Relaxed structures: Pnma YScO3(001) on I-42d CuInS2(110)

2 cells of YScO3(001) on 2 of CuInS2(110), with [010] along [1-10]; the film is strained by −1.5% and −2.9% in the plane and +1.8% along its normal. The learned potential PET-MAD placed the film on the substrate, for up to three pairs of terminations. DFT then relaxed up to 6 Å on each side of the interface, with the rest of the substrate held and the rest of the film rigid, and the same atoms of each slab alone.

The interface (24 Cu, 24 In, 84 O, 48 S, 28 Sc and 28 Y atoms), relaxed in r2SCAN+rVV10:
236
Lattice="4.4591 6.3681 0 -9.0945 6.3681 0 0 0 56" pbc="T T F"
S 1.046 3.769 7.37
S -1.272 10.137 7.37
S -1.075 0.843 7.494
S -3.393 7.211 7.494
In -5.427 5.997 8.102
In 1.35 5.997 8.102
Cu -0.854 2.984 8.17
Cu -3.172 9.352 8.17
Cu -4.719 3.312 9.352
Cu 2.058 3.312 9.352
S -2.435 3.916 9.439
S -4.753 10.284 9.439
In -9.027 6.399 9.519
In -2.251 6.399 9.519
S -6.765 7.344 9.659
S 0.012 7.344 9.659
S -5.639 4.064 11.345
S 1.138 4.064 11.345
In -1.183 3.179 11.454
Cu -5.688 6.367 11.454
Cu 1.089 6.367 11.454
In -3.501 9.547 11.454
S -3.504 7.072 11.579
S 3.273 7.072 11.579
S -6.908 7.072 13.291
S -0.131 7.072 13.291
Cu 0 0 13.403
In -4.547 3.184 13.403
In 2.229 3.184 13.403
Cu -2.318 6.368 13.403
S -2.231 4.072 13.516
S -4.549 10.441 13.516
S -1.072 0.888 15.234
S -3.39 7.256 15.234
Cu -1.159 3.184 15.347
In -5.706 6.368 15.347
In 1.071 6.368 15.347
Cu -3.477 9.552 15.347
S 1.028 3.888 15.46
S -1.29 10.256 15.46
S -2.36 3.888 17.178
S -4.678 10.256 17.178
In 0 0 17.29
Cu -4.547 3.184 17.29
Cu 2.23 3.184 17.29
In -2.318 6.368 17.29
S -6.778 7.256 17.403
S -0.001 7.257 17.403
S -5.619 4.072 19.121
S 1.157 4.073 19.121
In -1.159 3.184 19.234
Cu -5.706 6.368 19.234
Cu 1.071 6.368 19.234
In -3.477 9.552 19.234
S -3.519 7.072 19.347
S 3.257 7.072 19.347
S -6.908 7.072 21.065
S -0.131 7.072 21.065
Cu 0 0 21.177
In -4.547 3.184 21.177
In 2.23 3.184 21.177
Cu -2.318 6.368 21.177
S -2.231 4.072 21.29
S -4.549 10.441 21.29
S -1.072 0.888 23.008
S -3.39 7.256 23.008
Cu -1.159 3.184 23.121
In -5.706 6.368 23.121
In 1.071 6.368 23.121
Cu -3.477 9.552 23.121
S 1.028 3.888 23.234
S -1.29 10.256 23.234
S -2.374 3.886 24.913
S -4.709 10.244 24.928
In -9.054 6.354 25.046
Cu -0.066 9.505 25.028
Cu 2.189 3.225 25.104
In -2.323 6.359 25.08
S -0.004 7.244 25.183
S -6.764 7.301 25.178
S -5.616 4.135 26.768
S 1.047 4.192 26.873
In -3.391 9.521 26.896
In -1.221 3.133 26.962
Cu -5.645 6.41 26.979
Cu 1.003 6.479 27.106
S 3.236 7.032 27.072
S -3.446 7.059 27.197
In -6.812 9.396 28.616
Cu 0.06 1.088 28.791
Cu -1.989 6.295 28.858
S -6.796 6.954 28.913
S -4.548 10.244 28.948
S -2.293 4.045 28.958
S 0.042 7.314 28.975
In -0.462 9.806 29.027
O -4.895 5.131 30.327
O -2.103 9.214 30.313
O -0.354 2.14 30.387
O 2.136 5.806 30.525
O 2.059 3.221 30.735
Y -4.409 7.78 30.754
Y 0.209 4.621 30.875
O -2.631 6.565 30.924
Y 2.172 7.848 31.163
Y -2.37 11.134 31.324
Sc -7.854 7.815 31.427
Sc -1.104 7.821 31.434
Sc -5.648 11.018 31.413
Sc -3.258 4.683 31.474
O 0.449 9.155 31.851
O -4.167 12.347 31.886
O -5.985 7.1 32.196
O -4.333 9.476 32.201
O -1.433 4.05 32.286
O 0.093 6.315 32.314
O 0.831 2.156 33.207
O 2.671 4.774 33.221
O -3.724 5.293 33.27
O 2.673 7.568 33.295
O -1.823 8.034 33.257
O -1.879 10.769 33.367
Sc -0.895 2.965 34.018
Y -1.743 5.957 34.011
Sc -5.413 6.147 34.042
Sc 1.332 6.126 34.024
Y -6.323 9.122 34.042
Sc -3.216 9.3 34.029
Y 4.435 6.337 34.178
Y -0.089 9.506 34.159
O -0.006 4.702 34.746
O -4.56 7.896 34.732
O -7.1 6.683 35.128
O 0.281 7.509 35.148
O -4.282 10.701 35.133
O -2.548 3.46 35.152
O -0.313 1.913 35.753
O -4.86 5.097 35.753
O 2.51 5.945 35.753
O -2.037 9.129 35.753
O -2.305 6.316 36.1
O -6.852 9.5 36.1
Y 2.189 7.912 36.727
Y -2.358 11.096 36.727
Sc -3.167 4.547 36.814
Sc -7.715 7.732 36.814
Sc -0.937 7.733 36.814
Sc -5.484 10.917 36.814
Y 0.483 4.368 36.901
Y -4.064 7.552 36.901
O 0.427 9.149 37.528
O -4.12 12.333 37.528
O -1.475 4 37.878
O 0.16 6.335 37.877
O -6.022 7.184 37.878
O -4.387 9.519 37.877
O 0.798 2.405 38.508
O 2.434 4.743 38.508
O -3.749 5.589 38.508
O -2.113 7.927 38.508
O 2.701 7.556 38.858
O -1.847 10.74 38.858
Y -1.791 5.96 39.486
Y -6.338 9.144 39.486
Sc -0.894 2.955 39.572
Sc -5.441 6.139 39.572
Sc 1.336 6.139 39.571
Sc -3.211 9.324 39.571
Y -0.085 9.504 39.657
Y -4.632 12.688 39.657
O -0.031 4.722 40.285
O -4.578 7.906 40.285
O -2.586 3.505 40.634
O -7.133 6.689 40.634
O 0.237 7.536 40.633
O -4.31 10.72 40.633
O -0.313 1.913 41.267
O -4.86 5.097 41.267
O 2.51 5.945 41.267
O -2.037 9.129 41.267
O -2.305 6.316 41.614
O -6.852 9.5 41.614
Y 2.189 7.912 42.241
Y -2.358 11.096 42.241
Sc -3.167 4.547 42.328
Sc -7.715 7.732 42.328
Sc -0.937 7.733 42.328
Sc -5.484 10.917 42.328
Y 0.483 4.368 42.416
Y -4.064 7.552 42.416
O 0.427 9.149 43.043
O -4.12 12.333 43.043
O -1.475 4 43.392
O 0.16 6.335 43.391
O -6.022 7.184 43.392
O -4.387 9.519 43.391
O 0.823 2.431 44.001
O 2.416 4.709 44.001
O -3.725 5.615 44.001
O -2.131 7.893 44.001
O 2.712 7.549 44.352
O -1.835 10.733 44.352
Y -1.783 5.953 44.996
Y -6.33 9.137 44.996
Sc -0.873 2.917 45.072
Sc -5.421 6.101 45.072
Sc 1.378 6.135 45.073
Sc -3.169 9.319 45.073
Y -0.079 9.501 45.209
Y -4.626 12.685 45.209
O -0.034 4.726 45.758
O -4.582 7.91 45.758
O -2.544 3.554 46.101
O -7.091 6.738 46.101
O 0.194 7.48 46.095
O -4.353 10.664 46.095
O -0.214 1.842 46.693
O -4.762 5.026 46.693
O 2.612 5.885 46.694
O -1.935 9.069 46.694
O -2.333 6.337 47.616
O -6.88 9.521 47.616
Y 2.308 7.836 47.85
Y -2.239 11.02 47.85
Sc -3.046 4.387 47.851
Y 0.377 4.441 47.855
Sc -7.593 7.571 47.851
Y -4.17 7.625 47.855
Sc -0.744 7.675 47.853
Sc -5.291 10.86 47.853
O 0.324 9.222 48.47
O -4.223 12.406 48.47
O -1.387 3.483 48.642
O 0.673 6.426 48.642
O -5.934 6.667 48.642
O -3.874 9.61 48.642

The strained slab of Pnma YScO3(001) alone (84 O, 28 Sc and 28 Y atoms), relaxed in r2SCAN+rVV10:
140
Lattice="4.4591 6.3681 0 -9.0945 6.3681 0 0 0 32" pbc="T T F"
O -0.382 2.509 6.94
O -4.934 5.691 6.946
O 1.937 5.823 6.937
O -2.611 9.012 6.946
O -1.818 5.983 6.963
O -6.358 9.16 6.952
Y -0.053 4.749 7.437
Y -4.598 7.929 7.434
Sc -3.326 4.771 7.742
Sc -1.196 7.815 7.741
Y 2.266 7.869 7.707
Sc -7.871 7.958 7.739
Sc -5.748 10.992 7.737
Y -2.288 11.058 7.71
O 0.419 9.161 7.821
O -4.137 12.35 7.841
O -1.605 4.047 8.888
O 0.071 6.445 8.888
O -6.152 7.233 8.888
O -4.479 9.627 8.889
O 0.778 2.229 9.561
O 2.578 4.813 9.552
O -3.766 5.412 9.565
O -1.95 8.01 9.563
O 2.694 7.565 9.785
O -1.858 10.755 9.787
Y -1.789 5.964 10.429
Y -6.341 9.144 10.43
Sc -0.896 2.994 10.498
Sc 1.306 6.134 10.496
Sc -5.439 6.18 10.496
Sc -3.245 9.319 10.495
Y -0.109 9.528 10.634
Y -4.644 12.712 10.618
O -0.025 4.724 11.221
O -4.57 7.909 11.221
O -2.588 3.474 11.6
O -7.133 6.663 11.597
O 0.272 7.56 11.598
O -4.273 10.747 11.597
O -0.308 1.917 12.205
O -4.856 5.101 12.205
O 2.515 5.949 12.205
O -2.032 9.133 12.205
O -2.3 6.319 12.552
O -6.847 9.503 12.552
Y 2.194 7.916 13.179
Y -2.354 11.1 13.179
Sc -3.163 4.551 13.266
Sc -7.71 7.735 13.266
Sc -0.933 7.736 13.266
Sc -5.48 10.92 13.266
Y 0.488 4.372 13.353
Y -4.059 7.556 13.353
O 0.431 9.152 13.98
O -4.116 12.336 13.98
O -1.471 4.003 14.33
O 0.165 6.339 14.329
O -6.018 7.187 14.33
O -4.382 9.523 14.329
O 0.802 2.408 14.96
O 2.439 4.746 14.96
O -3.745 5.592 14.96
O -2.109 7.93 14.96
O 2.705 7.56 15.31
O -1.842 10.744 15.31
Y -1.786 5.964 15.937
Y -6.334 9.148 15.937
Sc -0.889 2.959 16.024
Sc -5.436 6.143 16.024
Sc 1.341 6.143 16.023
Sc -3.206 9.327 16.023
Y -0.08 9.508 16.109
Y -4.628 12.692 16.109
O -0.026 4.726 16.737
O -4.573 7.91 16.737
O -2.581 3.508 17.086
O -7.129 6.692 17.086
O 0.242 7.539 17.085
O -4.305 10.723 17.085
O -0.308 1.917 17.719
O -4.856 5.101 17.719
O 2.515 5.949 17.719
O -2.032 9.133 17.719
O -2.3 6.319 18.066
O -6.847 9.503 18.066
Y 2.194 7.916 18.693
Y -2.354 11.1 18.693
Sc -3.163 4.551 18.78
Sc -7.71 7.735 18.78
Sc -0.933 7.736 18.78
Sc -5.48 10.92 18.78
Y 0.488 4.372 18.868
Y -4.059 7.556 18.868
O 0.431 9.152 19.494
O -4.116 12.336 19.494
O -1.471 4.003 19.844
O 0.165 6.339 19.843
O -6.018 7.187 19.844
O -4.382 9.523 19.843
O 0.827 2.434 20.453
O 2.421 4.712 20.453
O -3.72 5.618 20.453
O -2.126 7.896 20.453
O 2.716 7.553 20.805
O -1.831 10.737 20.805
Y -1.778 5.956 21.448
Y -6.326 9.14 21.448
Sc -0.869 2.92 21.524
Sc -5.416 6.104 21.524
Sc 1.382 6.138 21.525
Sc -3.165 9.322 21.525
Y -0.075 9.504 21.661
Y -4.622 12.688 21.661
O -0.03 4.73 22.21
O -4.577 7.914 22.21
O 0.199 7.483 22.547
O -4.348 10.667 22.547
O -2.539 3.557 22.553
O -7.086 6.741 22.553
O -0.21 1.845 23.145
O -4.757 5.029 23.145
O 2.617 5.889 23.146
O -1.931 9.073 23.146
O -2.329 6.34 24.068
O -6.876 9.524 24.068
Sc -3.042 4.39 24.303
Y 0.382 4.445 24.307
Sc -7.589 7.574 24.303
Y -4.166 7.629 24.307
Sc -0.74 7.679 24.305
Y 2.313 7.84 24.302
Sc -5.287 10.863 24.305
Y -2.234 11.024 24.302
O 0.329 9.226 24.922
O -4.218 12.41 24.922
O -1.382 3.487 25.094
O 0.678 6.43 25.094
O -5.93 6.671 25.094
O -3.87 9.614 25.094
